Relaxed crystal structures

NbV2C (P63/mmc), relaxed in r2SCAN:
{"group": "P6_3/mmc", "cell": {"a": 2.871, "c": 14.313}, "sites": [["V", "4f", "1/3", "2/3", 0.0796], ["Nb", "2d", "1/3", "2/3", 0.75], ["C", "2a", 0, 0, 0]]}

Ho3CrC3 (Cmcm), relaxed in r2SCAN:
{"group": "Cmcm", "cell": {"a": 8.484, "b": 10.311, "c": 5.061}, "sites": [["Ho", "4c", 0, 0.1101, 0.25], ["Ho", "8g", 0.2109, 0.3818, 0.25], ["Cr", "4c", 0, 0.6968, 0.25], ["C", "4c", 0, 0.8748, 0.25], ["C", "8g", 0.1967, 0.6244, 0.25]]}
